Relaxed point defects in MgZrO3 (R3c)

Each is one defect in a periodic cell, named by the atoms that it adds and removes. Nearby atoms may have rearranged, and its site needn't be the most stable one. Unless it was free, the lattice is the bulk crystal's, which may come from another functional.

Ga in place of one Zr atom (GaMg16O48Zr15, charge +3), loosely relaxed in r2SCAN:
80
Lattice="-5.288 -9.1591 0 -10.576 0 0 -5.288 -3.053 -9.491" pbc="T T T"
Mg -7.969 -7.614 -9.458
Mg -13.195 -7.536 -9.455
Mg -10.523 -3.046 -9.449
Zr -18.385 -10.694 -8.901
Zr -13.321 -10.505 -8.912
Zr -10.542 -6.039 -8.856
Zr -15.889 -6.129 -8.846
O -15.068 -10.801 -7.96
O -10.057 -10.724 -8.016
O -14.829 -7.625 -7.958
O -9.496 -7.559 -7.983
O -12.373 -6.279 -7.95
O -15 -4.436 -8.013
O -9.716 -4.393 -7.964
O -12.115 -3.042 -7.992
O -17.753 -9.03 -7.945
O -12.456 -8.989 -7.905
O -7.12 -6.236 -7.926
O -6.733 -2.891 -7.943
Mg -13.066 -4.582 -7.169
O -11.003 -11.373 -7.09
Mg -15.896 -9.154 -7.067
Mg -10.605 -8.929 -7.148
Mg -7.911 -4.588 -7.008
Zr -13.305 -7.598 -6.435
Zr -7.944 -7.621 -6.446
Zr -10.55 -3.037 -6.438
Ga -4.872 -3.951 -6.275
O -14.15 -5.854 -5.665
O -16.675 -10.548 -5.587
O -9.139 -9.173 -5.636
O -14.291 -9.145 -5.57
O -11.439 -7.874 -5.558
O -16.699 -7.804 -5.579
O -8.736 -5.962 -5.562
O -6.349 -4.677 -5.588
O -11.617 -4.589 -5.621
O -13.95 -3.203 -5.62
O -8.685 -3.171 -5.602
Mg -8.002 -10.68 -4.777
Mg -10.592 -6.077 -4.762
Mg -5.34 -6.186 -4.627
Mg -8.12 -1.52 -4.602
Zr -15.943 -9.163 -4.071
Zr -7.946 -4.572 -4.052
Zr -13.202 -4.545 -4.072
Zr -10.508 -9.02 -3.972
O -12.403 -9.334 -3.287
O -7.216 -9.289 -3.255
O -7.144 -2.866 -3.265
O -4.287 -1.511 -3.268
O -15.108 -7.494 -3.216
O -9.73 -7.425 -3.174
O -12.169 -6.131 -3.248
O -6.888 -6.072 -3.191
O -9.809 -4.69 -3.219
O -4.473 -4.731 -3.227
O -12.438 -2.887 -3.224
O -9.561 -1.484 -3.179
Mg -13.262 -7.65 -2.414
Mg -10.596 -3.003 -2.353
Mg -5.295 -3.047 -2.394
Mg -7.883 -7.607 -2.348
Zr -5.292 -6.063 -1.688
Zr -10.605 -6.024 -1.73
Zr -7.912 -1.529 -1.694
Zr -2.671 -1.519 -1.736
O -13.994 -8.993 -0.853
O -6.362 -7.597 -0.86
O -8.995 -3.023 -0.851
O -3.704 -3.039 -0.876
O -6.07 -1.631 -0.85
O -8.691 -8.985 -0.816
O -11.609 -7.613 -0.834
O -14.043 -6.276 -0.79
O -8.745 -6.163 -0.844
O -11.412 -4.408 -0.84
O -6.086 -4.396 -0.85
O -11.419 -1.661 -0.835
Mg -15.855 -9.169 -0.101

Ga in place of one Zr atom (GaMg16O48Zr15, atomic moments summing to 0.8 μB), loosely relaxed in r2SCAN:
80
Lattice="-5.288 -9.1591 0 -10.576 0 0 -5.288 -3.053 -9.491" pbc="T T T"
Mg -7.937 -7.636 -9.49
Mg -5.289 -3.053 -9.413
Zr -18.525 -10.688 -8.834
Zr -13.217 -10.69 -8.835
Zr -15.871 -6.101 -8.836
Zr -10.575 -6.108 -8.836
O -15.074 -10.835 -7.986
O -17.717 -9.011 -7.987
O -12.415 -9.019 -7.975
O -14.813 -7.635 -7.988
O -9.536 -7.642 -7.977
O -12.426 -6.249 -7.978
O -7.144 -6.248 -7.986
O -9.774 -4.435 -7.976
O -12.187 -3.06 -7.971
O -9.754 -10.887 -7.939
O -15.133 -4.438 -7.94
O -6.864 -3.002 -7.943
Mg -15.87 -9.159 -7.118
Mg -10.56 -9.229 -7.104
Mg -13.291 -4.571 -7.111
Mg -7.88 -4.542 -7.1
Zr -13.223 -7.634 -6.479
Zr -7.938 -7.629 -6.478
Zr -10.578 -3.053 -6.479
Ga -5.31 -3.069 -6.55
O -11.326 -10.62 -5.628
O -16.672 -10.544 -5.616
O -14.264 -9.167 -5.618
O -8.981 -9.146 -5.601
O -16.663 -7.769 -5.619
O -11.38 -7.809 -5.605
O -14.011 -5.97 -5.607
O -8.718 -5.954 -5.613
O -11.655 -4.565 -5.612
O -6.314 -4.5 -5.633
O -14.116 -3.195 -5.625
O -8.75 -3.195 -5.6
Mg -5.293 -6.063 -4.78
Mg -7.911 -1.546 -4.755
Mg -2.674 -1.532 -4.758
Mg -10.573 -6.108 -4.737
Zr -15.866 -9.155 -4.107
Zr -10.572 -9.167 -4.098
Zr -13.229 -4.581 -4.107
Zr -7.912 -4.567 -4.121
O -12.421 -9.313 -3.247
O -7.131 -9.305 -3.236
O -15.067 -7.485 -3.242
O -9.788 -7.492 -3.239
O -12.175 -6.096 -3.238
O -6.88 -6.101 -3.249
O -9.766 -4.731 -3.244
O -4.495 -4.721 -3.245
O -12.433 -2.91 -3.249
O -7.145 -2.906 -3.226
O -9.534 -1.518 -3.234
O -4.241 -1.521 -3.229
Mg -13.219 -7.634 -2.367
Mg -7.935 -7.632 -2.371
Mg -10.576 -3.057 -2.373
Mg -5.292 -3.051 -2.365
Zr -10.578 -6.107 -1.724
Zr -5.297 -6.117 -1.734
Zr -7.943 -1.521 -1.726
Zr -2.636 -1.524 -1.727
O -14.019 -9.018 -0.852
O -8.718 -9.015 -0.858
O -11.626 -7.632 -0.869
O -6.333 -7.629 -0.853
O -14.03 -6.26 -0.861
O -8.73 -6.254 -0.868
O -11.377 -4.435 -0.873
O -6.079 -4.439 -0.864
O -8.989 -3.043 -0.857
O -3.696 -3.046 -0.863
O -11.38 -1.67 -0.853
O -6.096 -1.673 -0.857
Mg -7.932 -4.577 0
Mg -5.286 0 0

Ga in place of one Zr atom (GaMg16O48Zr15, charge +2, atomic moments summing to 0.8 μB), loosely relaxed in r2SCAN:
80
Lattice="-5.288 -9.1591 0 -10.576 0 0 -5.288 -3.053 -9.491" pbc="T T T"
Mg -13.203 -7.61 -9.473
Mg -7.955 -7.637 -9.476
Mg -10.512 -3.116 -9.483
Zr -18.324 -10.681 -8.908
Zr -15.889 -6.148 -8.851
Zr -13.214 -10.67 -8.818
Zr -10.568 -6.132 -8.849
O -15.06 -10.843 -7.981
O -17.673 -8.999 -7.983
O -9.519 -7.653 -7.974
O -14.788 -7.641 -7.976
O -12.422 -6.279 -7.975
O -7.16 -6.247 -7.999
O -9.796 -4.451 -7.977
O -15.178 -4.45 -7.987
O -12.147 -3.091 -7.999
O -6.856 -3.041 -7.968
O -12.37 -9.066 -7.874
O -9.449 -10.917 -7.524
Mg -13.284 -4.583 -7.218
Mg -15.84 -9.162 -7.092
Mg -7.974 -4.592 -7.11
Mg -10.527 -9.115 -7.005
Ga -5.578 -3.284 -6.611
Zr -13.243 -7.605 -6.453
Zr -7.899 -7.604 -6.472
Zr -10.593 -3.045 -6.466
O -14.375 -2.551 -6.31
O -11.412 -10.693 -5.694
O -16.681 -10.521 -5.625
O -14.262 -9.149 -5.598
O -16.638 -7.757 -5.612
O -11.406 -7.804 -5.555
O -8.732 -5.952 -5.609
O -14.016 -5.839 -5.627
O -6.367 -4.588 -5.607
O -11.737 -4.516 -5.59
O -8.761 -3.207 -5.6
O -9.023 -9.032 -5.54
Mg -7.955 -10.569 -4.767
Mg -10.552 -6.095 -4.763
Mg -5.283 -6.065 -4.744
Mg -7.986 -1.549 -4.701
Zr -15.863 -9.137 -4.099
Zr -7.935 -4.579 -4.097
Zr -10.57 -9.079 -4.02
Zr -13.151 -4.722 -3.992
O -4.468 -4.714 -3.256
O -12.493 -2.913 -3.338
O -4.269 -1.537 -3.314
O -12.424 -9.328 -3.232
O -7.138 -9.306 -3.245
O -15.052 -7.471 -3.239
O -9.753 -7.466 -3.191
O -12.151 -6.193 -3.185
O -6.873 -6.099 -3.219
O -9.811 -4.741 -3.242
O -7.156 -2.908 -3.241
O -9.542 -1.504 -3.219
Mg -13.246 -7.693 -2.353
Mg -7.893 -7.644 -2.353
Mg -5.301 -3.063 -2.393
Mg -10.601 -3.037 -2.401
Zr -2.665 -1.55 -1.762
Zr -10.508 -6.074 -1.69
Zr -5.286 -6.111 -1.719
Zr -7.932 -1.55 -1.711
O -8.681 -9.024 -0.863
O -11.553 -7.66 -0.862
O -11.407 -4.451 -0.888
O -6.08 -4.449 -0.86
O -8.998 -3.06 -0.858
O -3.706 -3.064 -0.886
O -11.409 -1.73 -0.906
O -6.076 -1.695 -0.875
O -14.005 -9.03 -0.808
O -6.27 -7.634 -0.789
O -14.022 -6.299 -0.813
O -8.68 -6.252 -0.829
Mg -10.596 -0.111 -0.036

Ga in place of one Zr atom (GaMg38O114Zr37, charge -1), relaxed in r2SCAN:
190
Lattice="7.932 10.6856 4.7455 13.22 -1.5265 -4.7455 -5.288 12.2121 -4.7455" pbc="T T T"
Mg 7.931 10.685 -9.373
O 8.667 9.296 -7.935
O 6.36 10.743 -7.936
O 8.767 12.016 -7.934
Mg 5.366 9.204 -7.09
Mg 10.499 9.203 -7.09
Mg 7.933 13.649 -7.09
Zr 10.579 6.112 -6.473
Zr 2.649 10.68 -6.473
Ga 7.933 10.686 -6.462
Zr 10.569 15.264 -6.473
O 12.428 3.198 -5.612
O 9.527 4.583 -5.614
O 7.132 5.971 -5.617
O 12.423 5.954 -5.611
O 4.514 7.781 -5.608
O 9.785 7.756 -5.597
O 1.589 9.162 -5.611
O 6.9 9.241 -5.609
O 12.157 9.177 -5.608
O -0.801 10.536 -5.611
O 4.468 10.546 -5.596
O 9.7 10.514 -5.608
O 7.196 12.301 -5.608
O 12.416 12.35 -5.617
O 1.85 12.355 -5.614
O 4.249 13.736 -5.617
O 9.543 13.755 -5.597
O 7.126 15.098 -5.608
O 12.42 15.118 -5.614
O 9.784 16.94 -5.611
O 12.169 18.323 -5.612
Mg 7.926 7.681 -4.776
Mg 5.333 12.193 -4.775
Mg 10.538 12.182 -4.775
Mg 10.575 3.05 -4.741
Mg 2.659 7.645 -4.737
Mg 13.202 7.639 -4.737
Mg -0.002 12.215 -4.741
Mg 7.936 16.772 -4.737
Mg 13.223 16.792 -4.741
Zr 10.591 -0.011 -4.073
Zr 7.935 4.595 -4.105
Zr 13.226 4.567 -4.093
Zr -0.014 9.159 -4.093
Zr 5.33 9.18 -4.124
Zr 10.537 9.184 -4.123
Zr -2.662 13.73 -4.072
Zr 2.656 13.727 -4.105
Zr 7.929 13.691 -4.123
Zr 13.205 13.733 -4.105
Zr 10.583 18.33 -4.093
Zr 15.866 18.336 -4.073
O 8.726 -0.148 -3.239
O 6.084 1.673 -3.239
O 11.373 1.675 -3.239
O 14.263 3.037 -3.231
O 3.694 3.058 -3.234
O 8.98 3.064 -3.243
O 6.091 4.433 -3.241
O 11.378 4.435 -3.239
O 3.44 6.249 -3.235
O 14.01 6.248 -3.236
O 8.727 6.252 -3.234
O 1.051 7.641 -3.236
O 6.345 7.637 -3.242
O 11.622 7.653 -3.237
O -1.857 9.027 -3.232
O 3.461 9.006 -3.238
O 8.728 9.006 -3.212
O 14.02 9.013 -3.235
O 0.796 10.826 -3.239
O 6.08 10.835 -3.212
O 11.366 10.834 -3.242
O 16.657 10.829 -3.235
O -1.591 12.211 -3.239
O 3.695 12.214 -3.234
O 8.989 12.214 -3.212
O 14.267 12.217 -3.241
O 0.808 13.589 -3.243
O 6.086 13.584 -3.242
O 11.374 13.59 -3.234
O 16.661 13.591 -3.239
O -1.847 15.413 -3.239
O 3.438 15.406 -3.242
O 8.713 15.397 -3.238
O 14.009 15.403 -3.243
O 1.051 16.793 -3.239
O 6.337 16.794 -3.235
O 11.622 16.795 -3.239
O 16.917 16.79 -3.239
O 3.445 18.169 -3.235
O 8.736 18.167 -3.236
O 14.015 18.17 -3.24
O 11.391 19.992 -3.232
Mg 7.937 1.528 -2.371
Mg 0.004 6.105 -2.365
Mg 5.292 6.11 -2.371
Mg 10.579 6.116 -2.375
Mg 15.863 6.109 -2.365
Mg 2.651 10.678 -2.375
Mg 7.933 10.685 -2.368
Mg 13.214 10.687 -2.371
Mg -0.001 15.26 -2.371
Mg 5.29 15.259 -2.371
Mg 10.566 15.263 -2.375
Mg 15.861 15.268 -2.371
Mg 7.93 19.841 -2.365
Zr -0.002 3.044 -1.714
Zr 5.29 3.051 -1.722
Zr 10.583 3.051 -1.732
Zr 2.651 7.641 -1.731
Zr 7.933 7.631 -1.73
Zr 13.208 7.634 -1.731
Zr 18.516 7.635 -1.714
Zr -0.005 12.206 -1.732
Zr 5.287 12.212 -1.73
Zr 10.577 12.213 -1.73
Zr 15.864 12.214 -1.723
Zr 2.642 16.791 -1.723
Zr 7.937 16.781 -1.731
Zr 13.218 16.799 -1.732
Zr 5.281 21.377 -1.714
O 4.242 1.532 -0.868
O 1.841 2.899 -0.854
O 7.137 2.904 -0.869
O 4.496 4.725 -0.865
O 9.785 4.724 -0.866
O 1.598 6.11 -0.863
O 6.88 6.107 -0.863
O 12.173 6.104 -0.863
O 4.492 7.485 -0.861
O 9.777 7.481 -0.86
O 15.061 7.488 -0.863
O 1.844 9.303 -0.863
O 7.141 9.301 -0.854
O 12.424 9.307 -0.861
O 17.72 9.304 -0.855
O 4.235 10.69 -0.86
O 9.527 10.692 -0.854
O 14.811 10.69 -0.865
O 1.843 12.061 -0.866
O 7.129 12.063 -0.854
O 12.423 12.064 -0.863
O 17.704 12.067 -0.868
O 4.493 13.885 -0.863
O 9.785 13.885 -0.86
O 15.069 13.888 -0.869
O 1.59 15.264 -0.869
O 6.88 15.264 -0.861
O 12.168 15.271 -0.867
O 4.489 16.641 -0.865
O 9.779 16.649 -0.863
O 1.85 18.457 -0.868
O 7.136 18.458 -0.863
O 4.235 19.853 -0.855
O 1.847 0.138 -0.845
O 20.108 10.689 -0.846
O 1.841 21.228 -0.846
Mg 2.647 4.574 0.007
Mg 7.934 4.576 0.005
Mg 5.288 9.162 0.01
Mg 10.573 9.158 0.01
Mg 15.867 9.164 0.006
Mg 2.641 13.738 0.005
Mg 7.935 13.737 0.01
Mg 13.221 13.742 0.005
Mg 5.282 18.318 0.006
Zr 5.29 6.107 0.648
Zr 10.577 6.104 0.646
Zr 2.642 10.685 0.646
Zr 13.218 10.686 0.648
Zr 5.288 15.262 0.648
Zr 10.577 15.267 0.646
Zr 7.932 10.685 0.653
O 3.443 5.962 1.503
O 6.084 7.778 1.514
O 11.367 7.776 1.511
O 3.696 9.166 1.512
O 8.981 9.161 1.517
O 14.267 9.159 1.503
O 6.087 10.54 1.516
O 11.374 10.538 1.515
O 8.728 12.356 1.516
O 6.339 13.74 1.514
O 8.734 15.114 1.511
O 6.087 16.935 1.503
Mg 7.932 7.629 2.395
Mg 5.286 12.214 2.395
Mg 10.579 12.213 2.395

Cr in place of one Zr atom (CrMg16O48Zr15, charge +2), loosely relaxed in r2SCAN:
80
Lattice="-5.288 -9.1591 0 -10.576 0 0 -5.288 -3.053 -9.491" pbc="T T T"
Mg -13.214 -7.621 -9.481
Mg -7.946 -7.635 -9.482
Mg -10.567 -3.065 -9.483
Mg -5.287 -3.053 -9.448
Zr -10.576 -6.106 -8.865
Zr -18.512 -10.697 -8.836
Zr -13.207 -10.685 -8.834
Zr -15.873 -6.096 -8.836
O -15.061 -10.844 -7.977
O -17.723 -9.014 -7.977
O -14.808 -7.622 -7.978
O -9.514 -7.62 -7.98
O -12.416 -6.271 -7.979
O -9.795 -4.431 -7.981
O -9.78 -10.929 -7.909
O -12.407 -9.04 -7.946
O -7.122 -6.228 -7.947
O -15.147 -4.387 -7.909
O -12.201 -3.055 -7.944
O -6.801 -3.008 -7.909
Mg -15.864 -9.16 -7.119
Mg -10.532 -9.175 -7.149
Mg -13.254 -4.612 -7.148
Mg -7.94 -4.536 -7.147
Zr -13.227 -7.65 -6.477
Zr -7.916 -7.632 -6.476
Cr -5.291 -3.056 -6.494
Zr -10.586 -3.041 -6.478
O -11.265 -10.861 -5.74
O -6.12 -4.333 -5.743
O -14.352 -3.137 -5.734
O -16.686 -10.539 -5.615
O -14.261 -9.182 -5.615
O -9.02 -9.156 -5.615
O -11.375 -7.853 -5.595
O -16.648 -7.759 -5.616
O -13.995 -5.931 -5.615
O -8.665 -5.926 -5.595
O -11.69 -4.543 -5.596
O -8.715 -3.234 -5.614
Mg -10.575 -6.106 -4.771
Mg -7.946 -10.644 -4.723
Mg -15.82 -6.115 -4.724
Mg -7.962 -1.561 -4.722
Zr -15.865 -9.159 -4.101
Zr -10.523 -9.084 -4.046
Zr -13.182 -4.66 -4.048
Zr -8.021 -4.573 -4.047
O -12.396 -9.341 -3.291
O -6.866 -6.068 -3.291
O -4.484 -4.725 -3.278
O -12.465 -2.913 -3.291
O -7.138 -2.915 -3.277
O -4.244 -1.522 -3.277
O -7.139 -9.3 -3.244
O -15.06 -7.488 -3.244
O -9.753 -7.461 -3.215
O -12.161 -6.14 -3.215
O -9.813 -4.716 -3.214
O -9.53 -1.532 -3.244
Mg -13.227 -7.675 -2.359
Mg -7.893 -7.618 -2.358
Mg -5.288 -3.054 -2.407
Mg -10.608 -3.027 -2.358
Zr -10.576 -6.108 -1.661
Zr -5.283 -6.099 -1.731
Zr -7.928 -1.534 -1.73
Zr -2.653 -1.526 -1.731
O -14.006 -9.028 -0.86
O -11.624 -7.646 -0.851
O -6.331 -7.615 -0.858
O -8.721 -6.244 -0.85
O -11.385 -4.431 -0.852
O -6.086 -4.434 -0.879
O -3.694 -3.054 -0.879
O -11.394 -1.675 -0.857
O -6.085 -1.673 -0.878
O -8.707 -9.018 -0.847
O -14.034 -6.27 -0.845
O -8.988 -3.03 -0.845

Cr in place of one Zr atom (CrMg16O48Zr15, charge -2, atomic moments summing to 3.5 μB), loosely relaxed in r2SCAN:
80
Lattice="-5.288 -9.1591 0 -10.576 0 0 -5.288 -3.053 -9.491" pbc="T T T"
Mg -13.229 -7.638 -9.488
Mg -5.293 -3.03 -9.375
Zr -18.517 -10.679 -8.847
Zr -13.22 -10.694 -8.837
Zr -15.86 -6.074 -8.819
Zr -10.577 -6.105 -8.827
O -9.746 -10.778 -8.072
O -15.083 -10.831 -7.993
O -17.707 -9.002 -7.993
O -12.426 -9.002 -7.99
O -14.816 -7.628 -7.982
O -9.54 -7.639 -7.981
O -7.143 -6.251 -7.996
O -12.429 -6.23 -7.977
O -9.763 -4.439 -7.984
O -12.167 -3.062 -7.997
O -6.921 -3.018 -8.014
O -15.117 -4.438 -7.929
Mg -10.578 -9.252 -7.101
Mg -15.868 -9.16 -7.116
Mg -13.291 -4.528 -7.081
Mg -7.858 -4.531 -7.091
Zr -13.207 -7.627 -6.478
Zr -7.945 -7.615 -6.476
Zr -10.586 -3.074 -6.48
Cr -5.276 -3.053 -6.511
O -16.651 -10.546 -5.612
O -11.328 -10.548 -5.593
O -14.26 -9.16 -5.615
O -8.953 -9.148 -5.608
O -16.668 -7.79 -5.611
O -11.381 -7.788 -5.612
O -14.017 -5.988 -5.6
O -8.774 -5.987 -5.613
O -6.427 -4.651 -5.582
O -11.608 -4.594 -5.614
O -13.95 -3.222 -5.579
O -8.759 -3.19 -5.607
Mg -5.297 -6.082 -4.765
Mg -7.887 -1.554 -4.78
Mg -13.233 -1.544 -4.763
Mg -10.588 -6.115 -4.717
Zr -15.857 -9.165 -4.105
Zr -10.585 -9.218 -4.138
Zr -7.873 -4.587 -4.142
Zr -13.258 -4.524 -4.137
O -12.169 -6.092 -3.255
O -12.427 -9.307 -3.237
O -7.12 -9.309 -3.232
O -15.067 -7.5 -3.236
O -9.789 -7.512 -3.248
O -6.882 -6.125 -3.209
O -9.772 -4.738 -3.242
O -4.503 -4.737 -3.219
O -12.408 -2.903 -3.204
O -7.143 -2.904 -3.218
O -9.532 -1.527 -3.233
O -4.22 -1.529 -3.215
Mg -13.205 -7.614 -2.38
Mg -7.951 -7.638 -2.366
Mg -10.56 -3.072 -2.36
Mg -5.289 -3.056 -2.371
Zr -10.58 -6.098 -1.761
Zr -5.289 -6.121 -1.721
Zr -7.938 -1.517 -1.735
Zr -2.626 -1.523 -1.717
O -14.019 -9.018 -0.867
O -8.743 -9.012 -0.882
O -11.624 -7.633 -0.893
O -6.347 -7.635 -0.868
O -13.996 -6.235 -0.898
O -8.741 -6.247 -0.878
O -11.361 -4.431 -0.864
O -6.08 -4.44 -0.854
O -3.692 -3.043 -0.855
O -6.091 -1.678 -0.861
O -8.98 -3.039 -0.849
O -11.365 -1.661 -0.843
Mg -10.583 -9.151 -0.004
Mg -13.206 -4.577 0

Cr in place of one Zr atom (CrMg16O48Zr15, charge -4, atomic moments summing to 3.5 μB), loosely relaxed in r2SCAN:
80
Lattice="-5.288 -9.1591 0 -10.576 0 0 -5.288 -3.053 -9.491" pbc="T T T"
Mg -15.862 -12.199 -9.48
Mg -13.216 -7.647 -9.47
Mg -5.291 -3.053 -9.352
Zr -18.523 -10.682 -8.843
Zr -13.211 -10.698 -8.842
Zr -15.854 -6.094 -8.84
Zr -10.579 -6.104 -8.833
O -9.749 -10.779 -8.061
O -15.09 -10.837 -7.994
O -17.7 -8.999 -7.989
O -12.405 -8.983 -7.997
O -14.818 -7.651 -7.985
O -9.537 -7.646 -7.977
O -12.443 -6.236 -7.979
O -7.16 -6.25 -7.993
O -15.06 -4.469 -8.024
O -9.742 -4.418 -7.989
O -12.169 -3.07 -7.995
O -6.917 -3.034 -8.012
Mg -15.861 -9.173 -7.107
Mg -10.581 -9.25 -7.094
Mg -13.299 -4.538 -7.081
Mg -7.858 -4.529 -7.091
Zr -13.203 -7.626 -6.476
Zr -7.945 -7.606 -6.48
Zr -10.591 -3.08 -6.478
Cr -5.29 -3.065 -6.457
O -16.657 -10.534 -5.62
O -11.386 -10.446 -5.581
O -14.276 -9.179 -5.629
O -8.955 -9.146 -5.611
O -16.669 -7.776 -5.603
O -11.377 -7.743 -5.603
O -14.026 -5.975 -5.609
O -8.778 -5.975 -5.618
O -6.418 -4.667 -5.579
O -11.608 -4.627 -5.634
O -13.929 -3.213 -5.578
O -8.753 -3.186 -5.598
Mg -7.906 -1.538 -4.765
Mg -10.584 -6.105 -4.71
Mg -5.28 -6.081 -4.74
Mg -2.65 -1.534 -4.747
Zr -15.864 -9.156 -4.105
Zr -10.61 -9.213 -4.143
Zr -7.866 -4.587 -4.143
Zr -13.25 -4.51 -4.14
O -9.77 -7.49 -3.255
O -9.777 -4.729 -3.254
O -12.44 -9.293 -3.211
O -7.137 -9.315 -3.24
O -15.044 -7.482 -3.247
O -12.165 -6.097 -3.246
O -6.889 -6.134 -3.199
O -4.512 -4.748 -3.224
O -12.379 -2.879 -3.224
O -7.125 -2.887 -3.222
O -9.525 -1.526 -3.225
O -4.234 -1.531 -3.209
Mg -7.951 -7.65 -2.352
Mg -13.211 -7.604 -2.367
Mg -10.562 -3.072 -2.361
Mg -5.281 -3.068 -2.36
Zr -10.573 -6.105 -1.769
Zr -5.295 -6.122 -1.715
Zr -7.944 -1.523 -1.722
Zr -2.631 -1.523 -1.718
O -14.023 -9.014 -0.864
O -8.764 -9 -0.888
O -6.357 -7.684 -0.885
O -11.624 -7.639 -0.887
O -13.994 -6.235 -0.891
O -8.733 -6.238 -0.878
O -11.375 -4.44 -0.881
O -8.966 -3.086 -0.888
O -3.701 -3.082 -0.882
O -11.359 -1.674 -0.855
O -6.093 -1.667 -0.852
O -6.089 -4.431 -0.846
Mg -13.21 -4.58 0

Cr in place of one Zr atom (CrMg16O48Zr15, charge -3, atomic moments summing to 4.2 μB), loosely relaxed in r2SCAN:
80
Lattice="-5.288 -9.1591 0 -10.576 0 0 -5.288 -3.053 -9.491" pbc="T T T"
Mg -13.228 -7.651 -9.485
Mg -18.491 -7.631 -9.489
Mg -5.285 -3.052 -9.35
Zr -18.522 -10.682 -8.842
Zr -13.213 -10.704 -8.838
Zr -15.854 -6.092 -8.839
Zr -10.578 -6.106 -8.826
O -9.744 -10.785 -8.055
O -15.082 -10.834 -7.989
O -17.702 -8.999 -7.992
O -12.416 -8.998 -7.991
O -14.808 -7.647 -7.989
O -9.543 -7.643 -7.98
O -7.156 -6.253 -7.993
O -12.428 -6.229 -7.979
O -15.061 -4.471 -8.028
O -9.759 -4.44 -7.982
O -12.163 -3.065 -7.994
O -6.915 -3.033 -8.01
Mg -10.578 -9.257 -7.091
Mg -15.864 -9.161 -7.115
Mg -13.303 -4.529 -7.091
Mg -7.851 -4.535 -7.09
Zr -13.197 -7.629 -6.48
Zr -7.944 -7.607 -6.477
Zr -10.59 -3.077 -6.478
Cr -5.293 -3.066 -6.464
O -16.654 -10.543 -5.612
O -11.382 -10.448 -5.582
O -14.271 -9.154 -5.612
O -8.957 -9.145 -5.611
O -16.669 -7.787 -5.606
O -11.377 -7.74 -5.609
O -14.023 -5.988 -5.605
O -8.772 -5.977 -5.616
O -6.417 -4.663 -5.578
O -11.597 -4.604 -5.618
O -13.938 -3.225 -5.581
O -8.754 -3.185 -5.606
Mg -5.291 -6.084 -4.753
Mg -7.9 -1.539 -4.766
Mg -2.667 -1.541 -4.763
Mg -10.579 -6.106 -4.708
Zr -15.863 -9.162 -4.103
Zr -10.613 -9.211 -4.143
Zr -7.868 -4.586 -4.143
Zr -13.25 -4.519 -4.147
O -9.776 -7.491 -3.254
O -9.775 -4.732 -3.252
O -12.442 -9.297 -3.212
O -7.127 -9.304 -3.236
O -15.066 -7.496 -3.235
O -12.169 -6.098 -3.25
O -6.883 -6.128 -3.199
O -4.504 -4.744 -3.216
O -12.401 -2.895 -3.209
O -7.133 -2.889 -3.225
O -9.534 -1.527 -3.234
O -4.224 -1.527 -3.214
Mg -13.207 -7.609 -2.367
Mg -7.959 -7.638 -2.36
Mg -10.562 -3.079 -2.362
Mg -5.288 -3.054 -2.374
Zr -10.575 -6.105 -1.768
Zr -5.294 -6.121 -1.715
Zr -7.946 -1.521 -1.722
Zr -2.627 -1.525 -1.719
O -14.021 -9.011 -0.865
O -8.755 -9.014 -0.889
O -11.623 -7.636 -0.888
O -6.342 -7.65 -0.865
O -13.999 -6.231 -0.894
O -8.735 -6.25 -0.879
O -11.373 -4.436 -0.883
O -6.081 -4.439 -0.85
O -8.968 -3.081 -0.889
O -3.695 -3.05 -0.858
O -11.363 -1.669 -0.858
O -6.093 -1.679 -0.855
Mg -10.583 -9.148 -0.002

Cr in place of one Zr atom (CrMg16O48Zr15, charge -1, atomic moments summing to 2.7 μB), loosely relaxed in r2SCAN:
80
Lattice="-5.288 -9.1591 0 -10.576 0 0 -5.288 -3.053 -9.491" pbc="T T T"
Mg -5.285 -3.049 -9.412
Zr -18.512 -10.688 -8.841
Zr -13.207 -10.682 -8.839
Zr -15.864 -6.091 -8.84
Zr -10.573 -6.101 -8.839
O -15.067 -10.83 -7.998
O -17.708 -9.005 -7.998
O -12.413 -9.008 -7.996
O -14.807 -7.629 -7.998
O -9.536 -7.641 -7.985
O -12.425 -6.23 -7.985
O -7.135 -6.242 -7.996
O -9.758 -4.433 -7.985
O -12.171 -3.054 -7.996
O -9.733 -10.887 -7.932
O -15.137 -4.436 -7.933
O -6.849 -2.981 -7.933
Mg -15.86 -9.155 -7.127
Mg -10.569 -9.242 -7.098
Mg -13.294 -4.534 -7.098
Mg -7.854 -4.528 -7.097
Cr -5.286 -3.045 -6.576
Zr -13.206 -7.627 -6.487
Zr -7.936 -7.618 -6.487
Zr -10.578 -3.059 -6.488
O -11.305 -10.588 -5.615
O -16.666 -10.54 -5.629
O -14.259 -9.159 -5.629
O -8.959 -9.136 -5.61
O -16.659 -7.765 -5.628
O -11.375 -7.787 -5.617
O -14.008 -5.981 -5.61
O -8.715 -5.954 -5.617
O -11.633 -4.565 -5.617
O -6.324 -4.495 -5.615
O -14.093 -3.224 -5.615
O -8.753 -3.187 -5.608
Mg -5.29 -6.051 -4.791
Mg -2.681 -1.552 -4.79
Mg -7.884 -1.542 -4.789
Mg -10.573 -6.101 -4.735
Zr -15.861 -9.154 -4.116
Zr -10.581 -9.205 -4.14
Zr -7.879 -4.556 -4.14
Zr -13.257 -4.541 -4.14
O -12.424 -9.303 -3.251
O -12.419 -2.9 -3.251
O -7.121 -9.297 -3.239
O -15.066 -7.494 -3.239
O -9.793 -7.502 -3.248
O -12.176 -6.077 -3.249
O -6.877 -6.104 -3.249
O -9.753 -4.728 -3.25
O -4.488 -4.734 -3.222
O -7.143 -2.897 -3.221
O -9.532 -1.514 -3.239
O -4.224 -1.515 -3.222
Mg -13.21 -7.617 -2.381
Mg -7.942 -7.628 -2.381
Mg -10.566 -3.06 -2.382
Mg -5.284 -3.049 -2.379
Zr -10.574 -6.101 -1.754
Zr -5.291 -6.111 -1.74
Zr -7.934 -1.512 -1.74
Zr -2.63 -1.522 -1.741
O -14.016 -9.014 -0.854
O -8.709 -9.015 -0.858
O -11.624 -7.625 -0.88
O -6.331 -7.627 -0.853
O -14.029 -6.259 -0.857
O -8.73 -6.25 -0.878
O -11.368 -4.431 -0.878
O -6.078 -4.434 -0.867
O -8.983 -3.032 -0.859
O -3.69 -3.042 -0.867
O -11.374 -1.664 -0.853
O -6.089 -1.67 -0.866
Mg -10.569 -9.151 -0.009
Mg -13.215 -4.579 -0.008
Mg -7.932 -4.574 -0.009
